Relaxed structures from a DFT study of Al(C2H5)3Cl adsorbed on Al/Ni-terminated NiAl(110)

They can include metastable forms and reference structures, such as a clean host or a free molecule. Learned potentials proposed many of the starting structures, and made any amorphous part.

A slab (Al33C6ClH15Ni32), relaxed in rev-vdW-DF2 with the first 32 atoms held:
87
Lattice="9.9787 0 0 -3.3262 9.408 0 0 0 27.5" pbc="T T F"
Ni 0 0 6
Al 2.495 0 6
Ni 4.989 0 6
Al 7.484 0 6
Al -0.832 2.352 6
Ni 1.663 2.352 6
Al 4.158 2.352 6
Ni 6.652 2.352 6
Ni -1.663 4.704 6
Al 0.832 4.704 6
Ni 3.326 4.704 6
Al 5.821 4.704 6
Al -2.495 7.056 6
Ni 0 7.056 6
Al 2.495 7.056 6
Ni 4.989 7.056 6
Al 0.832 1.176 8.037
Ni 3.326 1.176 8.037
Al 5.821 1.176 8.037
Ni 8.316 1.176 8.037
Ni 0 3.528 8.037
Al 2.495 3.528 8.037
Ni 4.989 3.528 8.037
Al 7.484 3.528 8.037
Al -0.832 5.88 8.037
Ni 1.663 5.88 8.037
Al 4.158 5.88 8.037
Ni 6.653 5.88 8.037
Ni -1.663 8.232 8.037
Al 0.832 8.232 8.037
Ni 3.326 8.232 8.037
Al 5.821 8.232 8.037
Ni -0.003 0.009 10.018
Ni 1.663 2.346 10.029
Al -0.821 2.369 10.033
Al 4.155 2.362 10.047
Ni 6.659 2.361 10.047
Ni 3.317 4.711 10.045
Ni 8.306 4.704 10.027
Ni -0.018 7.032 10.019
Al 7.471 7.055 10.047
Al -0.837 9.402 10.042
Ni 5.003 0.018 10.076
Al 7.476 0.004 10.074
Al 0.831 4.703 10.062
Al 5.815 4.712 10.052
Al 2.487 7.062 10.085
Ni 4.972 7.069 10.056
Ni 8.364 1.243 11.936
Ni 3.323 1.172 11.956
Ni -0.002 3.524 11.982
Ni 4.982 3.541 11.981
Ni 1.638 5.846 12.016
Ni 6.643 5.883 11.983
Ni -1.675 8.219 11.971
Ni 3.332 8.232 12.031
Al 0.777 8.216 12.071
Al 5.849 8.242 12.124
Al 0.843 1.171 12.174
Al 5.794 1.226 12.196
Al 2.491 3.5 12.162
Al 7.477 3.546 12.181
Al -0.856 5.865 12.163
Al 4.162 5.87 12.155
H 1.841 6.117 14.055
Cl 3.074 9.292 14.227
H 3.504 6.172 14.731
H -0.397 7.971 14.779
H 3.533 1.022 14.981
C 2.433 6.083 15.017
H 2.484 3.877 15.159
C 2.175 4.767 15.742
C 0.025 8.372 15.724
C 3.061 0.47 15.813
H 1.981 0.697 15.773
Al 1.924 7.815 15.91
H 1.106 4.636 15.976
H -0.537 7.84 16.517
H 4.99 8.519 16.478
H 3.451 0.906 16.747
H 2.73 4.723 16.693
H 4.686 6.913 17.157
C 4.529 7.99 17.328
C 3.037 8.332 17.465
H 6.237 0.003 17.666
H 5.109 8.26 18.226
H 2.619 7.824 18.355

A slab (Al33C6ClH15Ni32), relaxed in rev-vdW-DF2 with the first 32 atoms held:
87
Lattice="9.9787 0 0 -3.3262 9.408 0 0 0 27.5" pbc="T T F"
Ni 0 0 6
Al 2.495 0 6
Ni 4.989 0 6
Al 7.484 0 6
Al -0.832 2.352 6
Ni 1.663 2.352 6
Al 4.158 2.352 6
Ni 6.652 2.352 6
Ni -1.663 4.704 6
Al 0.832 4.704 6
Ni 3.326 4.704 6
Al 5.821 4.704 6
Al -2.495 7.056 6
Ni 0 7.056 6
Al 2.495 7.056 6
Ni 4.989 7.056 6
Al 0.832 1.176 8.037
Ni 3.326 1.176 8.037
Al 5.821 1.176 8.037
Ni 8.316 1.176 8.037
Ni 0 3.528 8.037
Al 2.495 3.528 8.037
Ni 4.989 3.528 8.037
Al 7.484 3.528 8.037
Al -0.832 5.88 8.037
Ni 1.663 5.88 8.037
Al 4.158 5.88 8.037
Ni 6.653 5.88 8.037
Ni -1.663 8.232 8.037
Al 0.832 8.232 8.037
Ni 3.326 8.232 8.037
Al 5.821 8.232 8.037
Ni 1.663 2.347 10.019
Al 4.149 2.334 10.028
Al 0.834 4.706 10.039
Ni 3.331 4.712 10.048
Al -2.48 7.07 10.027
Ni 0.01 7.064 10.014
Ni 4.985 7.052 10.041
Ni -3.324 9.407 10.022
Ni 1.66 9.399 10.017
Al 4.156 9.404 10.041
Al 2.495 -0.001 10.057
Al -0.832 2.35 10.061
Ni 6.663 2.366 10.076
Al 5.823 4.702 10.082
Ni 8.303 4.686 10.079
Al 2.502 7.053 10.05
Ni 4.935 3.463 11.927
Ni 6.694 5.955 11.927
Ni 3.327 1.167 11.978
Ni 8.315 1.15 11.958
Ni 0.02 3.534 11.955
Ni 1.683 5.875 11.958
Ni -1.655 8.233 11.979
Ni 3.338 8.216 11.963
Al 5.817 1.135 12.132
Al -0.792 5.897 12.121
Al 0.83 1.176 12.165
Al 2.481 3.511 12.151
Al 0.842 8.224 12.167
Al 5.831 8.245 12.159
Al 7.49 3.513 12.346
Al 4.187 5.865 12.279
H 7.261 4.913 14.333
H 6.113 3.449 14.438
C 7.159 3.809 14.399
Cl 4.142 5.703 14.793
H -0.79 3.392 15.048
H 8.097 2.002 15.139
C 8.161 3.089 15.302
H -0.992 6.054 15.47
H 6.801 7.357 15.62
H 3.925 2.638 15.747
H 5.471 1.8 15.974
Al 5.965 5.007 15.997
H 8.019 3.268 16.383
C -1.39 6.428 16.429
C 7.062 6.601 16.385
C 4.687 2.371 16.499
H -0.874 7.38 16.63
H 4.211 1.675 17.208
C 5.258 3.615 17.2
H -1.075 5.715 17.207
H 6.706 7.024 17.343
H 4.462 4.104 17.791
H 6.025 3.318 17.936

A slab (Al33C6ClH15Ni32), relaxed in rev-vdW-DF2 with the first 32 atoms held:
87
Lattice="9.9787 0 0 -3.3262 9.408 0 0 0 27.5" pbc="T T F"
Ni 0 0 6
Al 2.495 0 6
Ni 4.989 0 6
Al 7.484 0 6
Al -0.832 2.352 6
Ni 1.663 2.352 6
Al 4.158 2.352 6
Ni 6.652 2.352 6
Ni -1.663 4.704 6
Al 0.832 4.704 6
Ni 3.326 4.704 6
Al 5.821 4.704 6
Al -2.495 7.056 6
Ni 0 7.056 6
Al 2.495 7.056 6
Ni 4.989 7.056 6
Al 0.832 1.176 8.037
Ni 3.326 1.176 8.037
Al 5.821 1.176 8.037
Ni 8.316 1.176 8.037
Ni 0 3.528 8.037
Al 2.495 3.528 8.037
Ni 4.989 3.528 8.037
Al 7.484 3.528 8.037
Al -0.832 5.88 8.037
Ni 1.663 5.88 8.037
Al 4.158 5.88 8.037
Ni 6.653 5.88 8.037
Ni -1.663 8.232 8.037
Al 0.832 8.232 8.037
Ni 3.326 8.232 8.037
Al 5.821 8.232 8.037
Ni 0.003 0.006 10.02
Al 2.495 0.001 10.049
Ni 4.997 0.005 10.033
Ni 1.66 2.349 10.023
Al -0.833 2.353 10.043
Al 4.152 2.352 10.039
Ni 6.657 2.352 10.014
Ni -1.662 4.699 10.013
Ni -0.004 7.048 10.032
Al 7.481 7.062 10.037
Al 0.836 4.706 10.06
Ni 3.333 4.723 10.083
Al 5.819 4.705 10.062
Ni 4.974 7.041 10.078
Al 2.491 7.057 10.084
Al 4.159 9.404 10.061
Ni 6.665 5.906 11.95
Ni 3.326 1.181 11.972
Ni 8.322 1.2 11.967
Ni -0.018 3.516 11.967
Ni 4.968 3.506 11.953
Ni 1.637 5.877 12.016
Ni -1.666 8.231 11.969
Ni 3.317 8.258 12.012
Al 5.819 1.202 12.147
Al 2.474 3.506 12.144
Al -0.859 5.871 12.139
Al 0.806 8.25 12.112
Al 5.836 8.259 12.135
Al 0.834 1.175 12.167
Al 7.47 3.538 12.154
Al 4.162 5.88 12.334
H 3.191 8.364 14.047
H 1.458 6.067 14.055
Cl 4.529 5.652 14.644
H 7.936 0.891 14.933
H -0.946 5.944 14.987
C 3.159 8.643 15.148
C 1.265 5.916 15.164
H 2.271 9.297 15.249
H 1.314 4.821 15.307
H -0.22 7.527 15.328
H 5.327 8.748 15.417
C -0.119 6.447 15.529
C 4.434 9.386 15.534
Al 2.865 6.827 15.939
H 7.724 0.289 16.59
H -0.325 6.296 16.601
H 3.981 4.328 17.557
C 3.431 6.439 17.797
H 4.462 6.811 17.94
H 2.313 4.573 18.092
C 3.34 4.957 18.195
H 2.805 7.05 18.475
H 3.648 4.781 19.238

A slab (Al33C6ClH15Ni32), relaxed in rev-vdW-DF2 with the first 32 atoms held:
87
Lattice="9.9787 0 0 -3.3262 9.408 0 0 0 27.5" pbc="T T F"
Ni 0 0 6
Al 2.495 0 6
Ni 4.989 0 6
Al 7.484 0 6
Al -0.832 2.352 6
Ni 1.663 2.352 6
Al 4.158 2.352 6
Ni 6.652 2.352 6
Ni -1.663 4.704 6
Al 0.832 4.704 6
Ni 3.326 4.704 6
Al 5.821 4.704 6
Al -2.495 7.056 6
Ni 0 7.056 6
Al 2.495 7.056 6
Ni 4.989 7.056 6
Al 0.832 1.176 8.037
Ni 3.326 1.176 8.037
Al 5.821 1.176 8.037
Ni 8.316 1.176 8.037
Ni 0 3.528 8.037
Al 2.495 3.528 8.037
Ni 4.989 3.528 8.037
Al 7.484 3.528 8.037
Al -0.832 5.88 8.037
Ni 1.663 5.88 8.037
Al 4.158 5.88 8.037
Ni 6.653 5.88 8.037
Ni -1.663 8.232 8.037
Al 0.832 8.232 8.037
Ni 3.326 8.232 8.037
Al 5.821 8.232 8.037
Al -0.833 2.355 10.048
Ni 1.659 2.351 10.013
Al 0.835 4.705 10.044
Ni 3.324 4.709 10.015
Al 5.828 4.707 10.043
Al -2.494 7.058 10.047
Ni -0.001 7.053 10.012
Al 2.491 7.053 10.04
Ni 4.991 7.053 10.016
Ni -3.32 9.404 10.018
Al -0.834 9.401 10.037
Ni 5.007 0.024 10.079
Ni 6.642 2.336 10.112
Al 4.157 2.352 10.064
Ni 8.311 4.696 10.051
Al 4.16 9.406 10.063
Ni 3.29 1.152 11.943
Ni 5.008 3.557 11.945
Ni 8.33 1.189 11.953
Ni 0.015 3.537 11.955
Ni 1.671 5.87 11.969
Ni 6.656 5.892 11.959
Ni -1.671 8.235 11.97
Ni 3.324 8.195 11.951
Al 2.506 3.52 12.144
Al -0.819 5.896 12.143
Al 0.82 8.208 12.122
Al 0.825 1.18 12.157
Al 4.163 5.875 12.156
Al 5.814 8.237 12.156
Al 7.503 3.551 12.272
Al 5.813 1.139 12.417
C 5.71 1.253 14.502
H 5.164 2.222 14.49
H 6.785 1.327 14.741
H 3.925 0.088 14.939
Cl 7.854 3.84 14.882
H 2.115 8.577 15.039
H 4.643 4.775 15.054
C 4.979 0.146 15.255
H 3.06 2.77 15.277
H 2.365 4.224 16.004
C 4.57 4.202 15.998
Al 6.144 3.015 16.091
C 3.2 3.509 16.086
H 4.989 0.274 16.351
H 4.662 4.955 16.803
H 3.073 2.967 17.037
H 7.231 1.115 17.43
C 6.794 2.092 17.703
H 7.643 2.687 18.086
H 4.903 1.282 18.489
C 5.741 1.919 18.812
H 5.308 2.885 19.114
H 6.166 1.457 19.717

A slab (Al33C6ClH15Ni32), relaxed in rev-vdW-DF2 with the first 32 atoms held:
87
Lattice="9.9787 0 0 -3.3262 9.408 0 0 0 27.5" pbc="T T F"
Ni 0 0 6
Al 2.495 0 6
Ni 4.989 0 6
Al 7.484 0 6
Al -0.832 2.352 6
Ni 1.663 2.352 6
Al 4.158 2.352 6
Ni 6.652 2.352 6
Ni -1.663 4.704 6
Al 0.832 4.704 6
Ni 3.326 4.704 6
Al 5.821 4.704 6
Al -2.495 7.056 6
Ni 0 7.056 6
Al 2.495 7.056 6
Ni 4.989 7.056 6
Al 0.832 1.176 8.037
Ni 3.326 1.176 8.037
Al 5.821 1.176 8.037
Ni 8.316 1.176 8.037
Ni 0 3.528 8.037
Al 2.495 3.528 8.037
Ni 4.989 3.528 8.037
Al 7.484 3.528 8.037
Al -0.832 5.88 8.037
Ni 1.663 5.88 8.037
Al 4.158 5.88 8.037
Ni 6.653 5.88 8.037
Ni -1.663 8.232 8.037
Al 0.832 8.232 8.037
Ni 3.326 8.232 8.037
Al 5.821 8.232 8.037
Ni 0.007 0.008 10.033
Ni 4.992 0.004 10.021
Al 7.484 0 10.049
Ni 6.649 2.348 10.021
Ni 1.668 2.353 10.014
Al 4.156 2.353 10.042
Al 9.141 2.354 10.039
Ni 3.326 4.699 10.014
Ni 4.984 7.046 10.034
Al 2.491 7.061 10.039
Ni -1.655 4.724 10.079
Al 0.83 4.705 10.062
Al 5.825 4.705 10.06
Ni -0.016 7.041 10.078
Al 7.481 7.059 10.082
Al -0.831 9.404 10.061
Ni 3.331 1.2 11.967
Ni 8.314 1.184 11.97
Ni -0.021 3.511 11.954
Ni 4.967 3.515 11.966
Ni 1.672 5.905 11.954
Ni 6.623 5.882 12.01
Ni 3.318 8.23 11.97
Ni -1.675 8.259 12.01
Al 0.828 1.205 12.146
Al 7.463 3.508 12.137
Al 4.129 5.873 12.145
Al 0.843 8.258 12.139
Al 5.791 8.254 12.11
Al 5.822 1.175 12.166
Al 2.478 3.539 12.155
Al -0.831 5.88 12.345
H 6.46 5.969 14.021
H -1.823 8.383 14.032
Cl -0.516 5.654 14.669
H 5.109 4.003 14.943
H 2.91 0.894 14.963
C 6.174 5.934 15.12
C -1.883 8.655 15.134
H 5.258 6.551 15.196
H -2.769 9.313 15.216
H 6.807 3.866 15.446
C 5.903 4.492 15.539
H 0.28 8.744 15.454
C -0.612 9.387 15.554
Al -2.207 6.841 15.914
H 2.655 0.284 16.611
H 5.588 4.447 16.594
C -1.729 6.474 17.8
H -1.674 5.382 17.959
H -0.715 6.859 18.009
H 6.22 6.707 18.616
H -2.796 8.191 18.668
C 7.238 7.096 18.779
H 7.492 6.895 19.832
